Relaxed crystal structures

Ca2FeTaO6 (R3), relaxed in r2SCAN+U+rVV10:
{"group": "R3", "cell": {"a": 5.499, "c": 13.481}, "sites": [["Ca", "3a", 0, 0, 0], ["Ca", "3a", 0, 0, 0.4996], ["Fe", "3a", 0, 0, 0.2384], ["Ta", "3a", 0, 0, 0.737], ["O", "9b", 0.0907, 0.3438, 0.3136], ["O", "9b", 0.6642, 0.9118, 0.813]]}

KFeSiO4 (Pna21), relaxed in r2SCAN+U+rVV10:
{"group": "Pna2_1", "cell": {"a": 8.361, "b": 9.112, "c": 5.414}, "sites": [["K", "4a", 0.5, 0.2309, 0.75], ["Fe", "4a", 0.2023, 0.0788, 0.2337], ["Si", "4a", 0.2912, 0.4216, 0.2346], ["O", "4a", 0.9834, 0.063, 0.2583], ["O", "4a", 0.2485, 0.2645, 0.1075], ["O", "4a", 0.2791, 0.0508, 0.5556], ["O", "4a", 0.2847, 0.9379, 0.0109]]}

KFeSiO4 (P21), relaxed in r2SCAN+U+rVV10:
{"group": "P2_1", "cell": {"a": 8.551, "b": 5.302, "c": 8.901, "beta": 90.59}, "sites": [["K", "2a", 0.0021, 0, 0.2031], ["K", "2a", 0.495, 0.4595, 0.6924], ["Fe", "2a", 0.1645, 0.0173, 0.5656], ["Fe", "2a", 0.3146, 0.468, 0.0973], ["Si", "2a", 0.2059, 0.4832, 0.4336], ["Si", "2a", 0.2984, 0.9699, 0.9007], ["O", "2a", 0.0364, 0.3751, 0.494], ["O", "2a", 0.1786, 0.0768, 0.7725], ["O", "2a", 0.1929, 0.5719, 0.2595], ["O", "2a", 0.2632, 0.6716, 0.9316], ["O", "2a", 0.2699, 0.1282, 0.0558], ["O", "2a", 0.273, 0.71, 0.5368], ["O", "2a", 0.31, 0.2294, 0.4591], ["O", "2a", 0.4774, 0.0076, 0.8447]]}

RbKFe2Si2O8 (P21), relaxed in r2SCAN+U+rVV10:
{"group": "P2_1", "cell": {"a": 8.769, "b": 5.379, "c": 8.82, "beta": 90.59}, "sites": [["Rb", "2a", 0.0039, 0, 0.19], ["K", "2a", 0.4961, 0.4569, 0.6832], ["Fe", "2a", 0.1685, -0.0058, 0.5685], ["Fe", "2a", 0.3253, 0.4532, 0.0991], ["Si", "2a", 0.1977, 0.4705, 0.4293], ["Si", "2a", 0.3112, 0.9554, 0.8972], ["O", "2a", 0.03, 0.39, 0.4924], ["O", "2a", 0.1798, 0.0482, 0.7782], ["O", "2a", 0.1878, 0.542, 0.2504], ["O", "2a", 0.2866, 0.6596, 0.9322], ["O", "2a", 0.2953, 0.1146, 0.0539], ["O", "2a", 0.2729, 0.6962, 0.5266], ["O", "2a", 0.2964, 0.2178, 0.4597], ["O", "2a", 0.4783, -0.0003, 0.8228]]}

RbFeSiO4 (P21), relaxed in r2SCAN+U+rVV10:
{"group": "P2_1", "cell": {"a": 8.773, "b": 5.472, "c": 9.12, "beta": 90.19}, "sites": [["Rb", "2a", 0.0038, 0, 0.2032], ["Rb", "2a", 0.499, 0.4637, 0.6955], ["Fe", "2a", 0.1799, 0.0009, 0.5734], ["Fe", "2a", 0.3164, 0.4695, 0.094], ["Si", "2a", 0.1953, 0.4923, 0.4272], ["Si", "2a", 0.305, 0.9715, 0.9044], ["O", "2a", 0.0213, 0.4502, 0.4811], ["O", "2a", 0.1931, 0.0671, 0.7739], ["O", "2a", 0.1987, 0.5633, 0.2542], ["O", "2a", 0.267, 0.6856, 0.9411], ["O", "2a", 0.275, 0.1406, 0.0491], ["O", "2a", 0.2769, 0.7074, 0.5232], ["O", "2a", 0.2847, 0.2363, 0.4599], ["O", "2a", 0.4805, -0.0023, 0.8497]]}

CsKFe2Si2O8 (P21), relaxed in r2SCAN+U+rVV10:
{"group": "P2_1", "cell": {"a": 9.008, "b": 5.466, "c": 8.769, "beta": 90.57}, "sites": [["Cs", "2a", 0.005, 0, 0.1761], ["K", "2a", 0.4986, 0.4629, 0.6756], ["Fe", "2a", 0.1742, -0.0181, 0.5744], ["Fe", "2a", 0.3357, 0.448, 0.0999], ["Si", "2a", 0.1916, 0.4709, 0.4243], ["Si", "2a", 0.3228, 0.9505, 0.8963], ["O", "2a", 0.0229, 0.4277, 0.4818], ["O", "2a", 0.1847, 0.0304, 0.7857], ["O", "2a", 0.1902, 0.5255, 0.2418], ["O", "2a", 0.3068, 0.6592, 0.9347], ["O", "2a", 0.3168, 0.113, 0.0522], ["O", "2a", 0.2722, 0.693, 0.5174], ["O", "2a", 0.2817, 0.2189, 0.4635], ["O", "2a", 0.4786, -0.0021, 0.8075]]}

RbKFe2Si2O8 (P21), relaxed in r2SCAN+U+rVV10:
{"group": "P2_1", "cell": {"a": 8.505, "b": 5.48, "c": 9.086, "beta": 89.71}, "sites": [["K", "2a", 0.0013, 0, 0.2016], ["Rb", "2a", 0.4975, 0.4851, 0.7056], ["Fe", "2a", 0.1823, 0.0329, 0.5682], ["Fe", "2a", 0.3042, 0.4993, 0.0915], ["Si", "2a", 0.1982, 0.5248, 0.4311], ["Si", "2a", 0.2953, 1.0017, 0.9076], ["O", "2a", 0.0223, 0.4794, 0.4963], ["O", "2a", 0.1977, 0.1073, 0.768], ["O", "2a", 0.1946, 0.603, 0.2585], ["O", "2a", 0.2457, 0.7187, 0.9412], ["O", "2a", 0.2518, 0.1732, 0.0495], ["O", "2a", 0.2854, 0.7391, 0.5248], ["O", "2a", 0.2921, 0.2687, 0.4555], ["O", "2a", 0.4822, 0.0186, 0.8707]]}

CsNaFe2Si2O8 (P21), relaxed in r2SCAN+U+rVV10:
{"group": "P2_1", "cell": {"a": 8.711, "b": 5.29, "c": 8.824, "beta": 90.11}, "sites": [["Cs", "2a", -0.0024, 0, 0.1718], ["Na", "2a", 0.4967, 0.4031, 0.6277], ["Fe", "2a", 0.1609, -0.0252, 0.5558], ["Fe", "2a", 0.3357, 0.4761, 0.0984], ["Si", "2a", 0.2065, 0.4381, 0.4224], ["Si", "2a", 0.3193, 0.9782, 0.8798], ["O", "2a", 0.0413, 0.3248, 0.4872], ["O", "2a", 0.1782, 0.0321, 0.7627], ["O", "2a", 0.1849, 0.5246, 0.2476], ["O", "2a", 0.3126, 0.6825, 0.9293], ["O", "2a", 0.2966, 0.1494, 0.0309], ["O", "2a", 0.2753, 0.6681, 0.5232], ["O", "2a", 0.3118, 0.1854, 0.4482], ["O", "2a", 0.4812, 0.0476, 0.7974]]}

CsK3Fe4Si4O16 (P21), relaxed in r2SCAN+U+rVV10:
{"group": "P2_1", "cell": {"a": 17.587, "b": 5.418, "c": 8.863, "beta": 90.21}, "sites": [["K", "2a", 0.0019, 0, 0.1888], ["K", "2a", 0.2472, 0.4812, 0.6851], ["K", "2a", 0.2472, 0.9839, 0.3233], ["Cs", "2a", 0.4977, 0.5287, 0.815], ["Fe", "2a", 0.0828, 0.0261, 0.5706], ["Fe", "2a", 0.1523, 0.4845, 0.1042], ["Fe", "2a", 0.4091, 0.5097, 0.4229], ["Fe", "2a", 0.3262, 0.9721, 0.9064], ["Si", "2a", 0.0966, 0.5097, 0.4397], ["Si", "2a", 0.145, 0.9855, 0.902], ["Si", "2a", 0.4008, 1.0006, 0.5805], ["Si", "2a", 0.3327, 0.4759, 0.1019], ["O", "2a", 0.0135, 0.4441, 0.5116], ["O", "2a", 0.0823, 0.0784, 0.7793], ["O", "2a", 0.0891, 0.5791, 0.262], ["O", "2a", 0.1301, 0.6944, 0.9413], ["O", "2a", 0.1356, 0.1501, 0.0556], ["O", "2a", 0.1375, 0.7336, 0.5314], ["O", "2a", 0.1453, 0.2567, 0.4667], ["O", "2a", 0.2291, 0.0227, 0.8289], ["O", "2a", 0.4889, 0.9634, 0.5325], ["O", "2a", 0.4003, 0.5663, 0.2153], ["O", "2a", 0.3966, 0.0638, 0.7596], ["O", "2a", 0.343, 0.1803, 0.0715], ["O", "2a", 0.3393, 0.6323, 0.945], ["O", "2a", 0.3606, 0.2173, 0.481], ["O", "2a", 0.3568, 0.7432, 0.5416], ["O", "2a", 0.2508, 0.5276, 0.1805]]}

LiMg2FeO4 (Pmn21), relaxed in r2SCAN+U+rVV10:
{"group": "Pmn2_1", "cell": {"a": 6.52, "b": 5.586, "c": 5.013}, "sites": [["Mg", "4b", 0.2482, 0.3291, 0], ["Li", "2a", 0.5, 0.8347, 0.0004], ["Fe", "2a", 0, 0.8348, 0.0028], ["O", "4b", 0.239, 0.6683, 0.8943], ["O", "2a", 0, 0.1576, 0.8953], ["O", "2a", 0.5, 0.1733, 0.8804]]}

LiCaMgFeO4 (P21/m), relaxed in r2SCAN+U+rVV10:
{"group": "P2_1/m", "cell": {"a": 5.997, "b": 4.244, "c": 7.751, "beta": 92.89}, "sites": [["Li", "2e", 0.1371, 0.25, 0.3112], ["Ca", "2e", 0.7064, 0.25, 0.9808], ["Mg", "2e", 0.6689, 0.25, 0.501], ["Fe", "2e", 0.1733, 0.25, 0.7259], ["O", "2e", 0.3198, 0.25, 0.9479], ["O", "2e", 0.3366, 0.25, 0.5166], ["O", "2e", 0.8216, 0.25, 0.2793], ["O", "2e", 0.8549, 0.25, 0.719]]}
